Relaxed structures: Pnma CaTiO3(010) on F-43m GaP(100)

1 cell of CaTiO3(010) on 2 of GaP(100), with [100] along [001]; the film is strained by +1.3% and −0.2% in the plane and −0.2% along its normal. The learned potential PET-MAD placed the film on the substrate, for up to three pairs of terminations. DFT then relaxed up to 6 Å on each side of the interface, with the rest of the substrate held and the rest of the film rigid, and the same atoms of each slab alone.

The interface (10 Ca, 14 Ga, 30 O, 14 P and 10 Ti atoms), relaxed in r2SCAN+rVV10:
78
Lattice="3.8427 3.8427 0 -3.8427 3.8427 0 0 0 50.4" pbc="T T F"
Ga 1.922 1.923 7.045
P -1.916 3.591 7.176
P 1.925 4.096 7.176
Ga -3.838 3.842 8.623
Ga 0.003 3.841 8.624
P 0.007 1.92 10.008
P -0.002 5.763 10.007
Ga -1.92 1.922 11.355
Ga -1.917 5.763 11.362
P -1.921 3.843 12.716
P 1.921 3.843 12.716
Ga 0 0 14.074
Ga 0 3.843 14.074
P 0 1.921 15.433
P 0 5.764 15.433
Ga -1.921 1.921 16.792
Ga 1.921 1.921 16.792
P -1.921 3.843 18.15
P 1.921 3.843 18.15
Ga -0.001 0.004 19.521
Ga 0 3.838 19.499
P -0.008 1.938 20.874
P 0.006 5.746 20.86
Ga -1.911 5.751 22.219
Ga 1.908 5.753 22.256
P 2.165 3.817 23.623
P -2.175 3.86 23.627
Ga -0.006 3.736 24.195
O -0.016 3.558 26.055
O 1.67 5.744 26.182
Ti -1.966 3.933 26.392
Ti 1.975 4.005 26.365
O -1.752 5.728 26.592
O -0.017 0.174 26.694
Ca 0.134 2.068 28.137
O -1.675 3.536 28.214
O 1.528 4.044 28.215
Ca 0.071 5.906 28.158
O -0.001 0.33 29.789
O -1.618 5.789 29.821
Ti -2 3.842 30.116
Ti 1.862 3.811 30.119
O 0 3.568 30.422
O 1.615 5.793 30.402
Ca -0.194 1.814 31.998
O 2.262 3.633 31.998
O -2.165 4.222 31.999
Ca -0.143 5.606 31.999
O -0.024 3.563 33.598
O 1.602 5.782 33.597
Ti -1.945 3.86 33.9
Ti 1.899 3.86 33.9
O -0.023 0.316 34.2
O -1.65 5.783 34.203
Ca 0.147 2.063 35.801
O -1.724 3.5 35.801
O 1.533 4.089 35.801
Ca 0.096 5.954 35.8
O -0.023 0.316 37.401
O -1.65 5.783 37.4
Ti -1.945 3.86 37.703
Ti 1.898 3.86 37.702
O -0.023 3.563 38.004
O 1.602 5.782 38.007
Ca -0.172 1.811 39.553
O 2.25 3.639 39.583
O -2.165 4.215 39.582
Ca -0.149 5.628 39.553
O -0.043 3.514 41.221
O 1.548 5.764 41.223
Ti -1.902 3.901 41.538
Ti 1.945 3.9 41.539
O -0.031 0.346 41.776
O -1.619 5.775 41.776
Ca 0.083 2.192 43.157
Ca 0.23 5.88 43.155
O -1.79 3.509 43.379
O 1.544 4.017 43.378

The strained slab of Pnma CaTiO3(010) alone (10 Ca, 30 O and 10 Ti atoms), relaxed in r2SCAN+rVV10:
50
Lattice="3.8427 3.8427 0 -3.8427 3.8427 0 0 0 30.72" pbc="T T F"
O -0.044 3.632 6.707
O 1.676 5.754 6.706
Ti -1.814 3.848 7.049
Ti 1.892 3.985 7.048
O -0.074 0.122 7.215
O -1.833 5.724 7.214
Ca 0.137 1.981 8.692
Ca 0.025 5.935 8.693
O -1.683 3.495 8.847
O 1.54 4.115 8.847
O 0.001 0.318 10.422
O -1.637 5.799 10.421
Ti -2.016 3.808 10.76
Ti 1.849 3.784 10.761
O 0.003 3.592 11.071
O 1.637 5.801 11.071
Ca -0.194 1.812 12.629
O 2.262 3.631 12.629
O -2.165 4.22 12.629
Ca -0.143 5.605 12.629
O -0.024 3.561 14.229
O 1.602 5.78 14.227
Ti -1.945 3.859 14.53
Ti 1.899 3.859 14.53
O -0.023 0.315 14.83
O -1.65 5.782 14.833
Ca 0.147 2.062 16.431
O -1.724 3.498 16.432
O 1.534 4.087 16.431
Ca 0.096 5.953 16.431
O -0.023 0.315 18.032
O -1.65 5.781 18.03
Ti -1.945 3.858 18.333
Ti 1.898 3.858 18.333
O -0.023 3.561 18.635
O 1.603 5.78 18.637
Ca -0.172 1.81 20.183
O 2.25 3.638 20.213
O -2.164 4.213 20.212
Ca -0.149 5.626 20.184
O -0.043 3.512 21.852
O 1.549 5.763 21.853
Ti -1.902 3.899 22.168
Ti 1.945 3.898 22.169
O -0.031 0.344 22.406
O -1.619 5.774 22.406
Ca 0.083 2.19 23.787
Ca 0.231 5.878 23.786
O -1.79 3.507 24.009
O 1.544 4.015 24.009

The interface (10 Ca, 14 Ga, 30 O, 14 P and 10 Ti atoms), relaxed in r2SCAN+rVV10:
78
Lattice="3.8427 3.8427 0 -3.8427 3.8427 0 0 0 50.4" pbc="T T F"
Ga 1.922 1.923 6.965
P -1.916 3.591 7.096
P 1.925 4.096 7.095
Ga -3.838 3.842 8.542
Ga 0.003 3.841 8.543
P 0.007 1.92 9.927
P -0.002 5.763 9.926
Ga -1.92 1.922 11.274
Ga -1.917 5.763 11.282
P -1.921 3.843 12.635
P 1.921 3.843 12.635
Ga 0 0 13.994
Ga 0 3.843 13.994
P 0 1.921 15.352
P 0 5.764 15.352
Ga -1.921 1.921 16.711
Ga 1.921 1.921 16.711
P -1.921 3.843 18.07
P 1.921 3.843 18.07
Ga 0.001 0.025 19.433
Ga -0.001 3.836 19.423
P -0.008 1.939 20.811
P 0.014 5.767 20.759
Ga -1.881 5.734 22.121
Ga 1.886 5.744 22.174
P -2.136 3.877 23.546
P 2.129 3.812 23.567
Ga -0.006 3.548 24.228
O -0.193 3.003 26.041
O 0.252 6.169 26.231
Ca -1.716 4.964 26.295
Ca 2.186 4.957 26.281
O 0.372 0.887 27.721
O 1.988 3.135 27.752
Ti 0.132 6.673 27.962
Ti 0.117 2.873 28.07
O -1.824 2.487 28.303
O -0.263 4.689 28.363
O 0.456 2.566 29.927
Ca -1.964 4.547 29.98
Ca 1.878 4.605 29.961
O -0.122 7 29.96
O -1.826 2.502 31.531
O -0.2 4.72 31.53
Ti 0.097 2.799 31.833
Ti 0.096 6.642 31.833
O 0.39 0.879 32.135
O 2.018 3.098 32.133
O -0.268 3.028 33.734
Ca 2.188 4.845 33.733
Ca -1.706 4.893 33.733
O 0.316 6.281 33.734
O 0.391 0.879 35.333
O 2.018 3.098 35.334
Ti 0.096 2.798 35.635
Ti 0.095 6.641 35.636
O -1.825 2.502 35.937
O -0.2 4.72 35.939
O 0.46 2.571 37.536
Ca -1.946 4.545 37.537
Ca 1.847 4.596 37.536
O -0.124 7.003 37.537
O -1.804 2.531 39.096
O -0.171 4.741 39.094
Ti 0.055 2.721 39.398
Ti 0.029 6.588 39.397
O 0.399 0.897 39.737
O 2.038 3.102 39.733
O -0.267 3.05 41.311
O 0.347 6.272 41.311
Ca 2.182 4.766 41.457
Ca -1.775 4.881 41.459
O 0.214 0.82 42.947
O 1.964 2.912 42.947
Ti 0.09 2.93 43.109
Ti 0.229 6.633 43.109
O -1.847 2.563 43.453
O -0.137 4.696 43.457

The strained slab of Pnma CaTiO3(010) alone (10 Ca, 30 O and 10 Ti atoms), relaxed in r2SCAN+rVV10:
50
Lattice="3.8427 3.8427 0 -3.8427 3.8427 0 0 0 30.72" pbc="T T F"
O -0.255 2.986 6.706
O 0.265 6.309 6.706
Ca -1.558 4.853 6.927
Ca 2.134 5.006 6.927
O 0.444 0.899 8.307
O 2.02 3.166 8.308
Ti 0.152 2.868 8.55
Ti 0.148 6.713 8.55
O -1.835 2.472 8.87
O -0.249 4.729 8.87
O 0.458 2.601 10.496
Ca -1.947 4.585 10.538
Ca 1.867 4.617 10.539
O -0.119 7.023 10.497
O -1.818 2.527 12.084
O -0.193 4.745 12.083
Ti 0.105 2.824 12.386
Ti 0.104 6.667 12.386
O 0.398 0.904 12.688
O 2.026 3.123 12.686
O -0.261 3.053 14.287
Ca -1.699 4.918 14.286
Ca 2.196 4.87 14.287
O 0.324 6.306 14.287
O 0.399 0.904 15.886
O 2.026 3.123 15.887
Ti 0.104 2.823 16.188
Ti 0.103 6.666 16.189
O -1.817 2.527 16.49
O -0.192 4.745 16.493
O 0.468 2.596 18.09
Ca -1.938 4.57 18.09
Ca 1.855 4.621 18.089
O -0.117 7.028 18.09
O -1.796 2.556 19.649
O -0.163 4.766 19.648
Ti 0.063 2.747 19.951
Ti 0.037 6.613 19.95
O 0.407 0.922 20.29
O 2.045 3.127 20.286
O -0.26 3.075 21.864
O 0.355 6.297 21.864
Ca 2.189 4.791 22.011
Ca -1.767 4.906 22.012
O 0.221 0.845 23.501
O 1.972 2.938 23.5
Ti 0.098 2.955 23.663
Ti 0.237 6.658 23.663
O -1.839 2.588 24.006
O -0.129 4.721 24.01

The interface (10 Ca, 14 Ga, 30 O, 14 P and 10 Ti atoms), relaxed in r2SCAN+rVV10:
78
Lattice="3.8427 3.8427 0 -3.8427 3.8427 0 0 0 51.2" pbc="T T F"
P -1.919 3.831 6.569
Ga -3.376 3.841 8.262
Ga -0.467 3.842 8.266
P 0.002 1.92 9.544
P 0 5.765 9.544
Ga 1.923 1.947 10.924
Ga 1.922 5.737 10.922
P -1.922 3.842 12.266
P 1.921 3.842 12.293
Ga 0 0 13.633
Ga 0 3.843 13.633
P 0 1.921 14.991
P 0 5.764 14.991
Ga -1.921 1.921 16.35
Ga 1.921 1.921 16.35
P -1.921 3.843 17.708
P 1.921 3.843 17.708
Ga 0 0 19.067
Ga 0 3.843 19.067
P -0.002 1.921 20.437
P 0.005 5.763 20.414
Ga -1.909 5.769 21.782
Ga 1.913 5.758 21.797
P 1.98 3.84 23.175
P -1.999 3.857 23.173
Ga -0.019 3.531 24.302
Ga 0.007 7.364 24.699
P 0.394 1.839 25.828
O -0.613 1.823 27.181
Ca -1.881 3.716 27.39
Ca 1.989 3.683 27.396
O 0.071 4.956 27.4
O 0.152 7.353 28.847
O 1.742 1.885 28.871
Ti -0.077 5.431 29.118
Ti -0.099 1.61 29.282
O -0.468 3.456 29.534
O 1.806 5.103 29.489
O 0.25 1.327 31.098
Ca -2.176 3.304 31.141
Ca 1.65 3.379 31.132
O -0.35 5.782 31.127
O -0.423 3.494 32.704
O 1.795 5.117 32.705
Ti -0.125 1.572 33.007
Ti -0.126 5.415 33.007
O 1.796 1.871 33.307
O 0.168 7.338 33.309
O -0.491 1.801 34.908
Ca 1.966 3.618 34.907
Ca -1.928 3.666 34.907
O 0.094 5.054 34.908
O 1.796 1.871 36.508
O 0.169 7.338 36.507
Ti -0.126 1.572 36.809
Ti -0.127 5.414 36.81
O -0.422 3.494 37.114
O 1.795 5.117 37.111
O 0.238 1.344 38.71
Ca -2.168 3.318 38.711
Ca 1.625 3.369 38.71
O -0.346 5.776 38.711
O -0.393 3.515 40.268
O 1.817 5.147 40.27
Ti -0.167 1.494 40.572
Ti -0.193 5.361 40.571
O 1.815 1.875 40.907
O 0.177 7.355 40.911
O -0.49 1.823 42.485
O 0.125 5.045 42.485
Ca 1.96 3.539 42.631
Ca -1.997 3.654 42.633
O -2.101 5.528 44.121
O -0.009 7.279 44.121
Ti -0.132 1.703 44.284
Ti 0.007 5.406 44.283
O -0.359 3.469 44.631
O 1.774 5.179 44.627
